Relaxed point defects in BiAs (R3m)

Each is one defect in a periodic cell, named by the atoms that it adds and removes. Nearby atoms may have rearranged, and its site needn't be the most stable one. Unless it was free, the lattice is the bulk crystal's, which may come from another functional.

One As vacancy (As31Bi32, net moment 0.5 μB), relaxed in r2SCAN+rVV10:
63
Lattice="-8.3661 -4.8302 7.3541 0 9.6604 7.3541 0 0 -22.0622" pbc="T T T"
Bi -4.171 -2.408 -18.391
Bi -2.042 1.179 -18.353
Bi 0 4.816 -18.391
Bi -2.112 -1.219 -14.692
Bi -4.183 2.415 -14.705
Bi 0 2.439 -14.692
As -4.243 -2.45 -13.182
As -2.088 1.206 -13.249
As 0 4.9 -13.182
Bi -6.324 -3.651 -10.999
Bi -4.17 0.009 -11.029
Bi 0 0 -11.023
Bi -6.272 3.621 -11.026
Bi -2.093 3.607 -11.029
Bi 0 7.302 -10.999
As -6.269 -1.237 -9.602
As -2.094 -1.209 -9.576
As -4.181 2.414 -9.575
As 0 2.417 -9.576
As -2.063 6.047 -9.602
Bi -4.183 -2.415 -7.351
Bi -6.271 1.208 -7.353
Bi -4.182 4.827 -7.353
Bi 0 4.83 -7.351
Bi -2.087 1.205 -7.346
As -6.278 -3.624 -5.895
As -4.185 0.003 -5.9
As 0 0 -5.891
As -6.275 3.623 -5.919
As -2.095 3.623 -5.9
As 0 7.249 -5.895
Bi -6.273 -1.223 -3.675
Bi -2.095 -1.209 -3.672
Bi -4.195 2.422 -3.683
Bi 0 2.419 -3.672
Bi -2.077 6.044 -3.675
As -4.185 -2.416 -2.221
As -6.303 1.217 -2.248
As -2.102 1.214 -2.228
As 0 4.833 -2.221
As -4.206 4.85 -2.248
Bi -6.279 -3.625 0.008
Bi -4.184 -0.003 0.001
Bi 0 0 -0.024
Bi -6.254 3.611 0.017
Bi -2.089 3.625 0.001
Bi 0 7.251 0.008
As -2.091 -1.207 1.435
As 0 2.415 1.435
As -6.271 -1.208 1.454
As -4.123 2.38 1.527
As -2.09 6.035 1.454
Bi -6.289 1.214 3.679
Bi -4.196 4.839 3.679
As -6.264 -3.617 5.126
As -4.16 0.02 5.106
As -6.273 3.621 5.133
As -2.098 3.593 5.106
As 0 7.233 5.126
Bi -6.277 -1.205 7.355
Bi -2.095 6.038 7.355
As -6.276 1.205 8.808
As -4.181 4.833 8.808
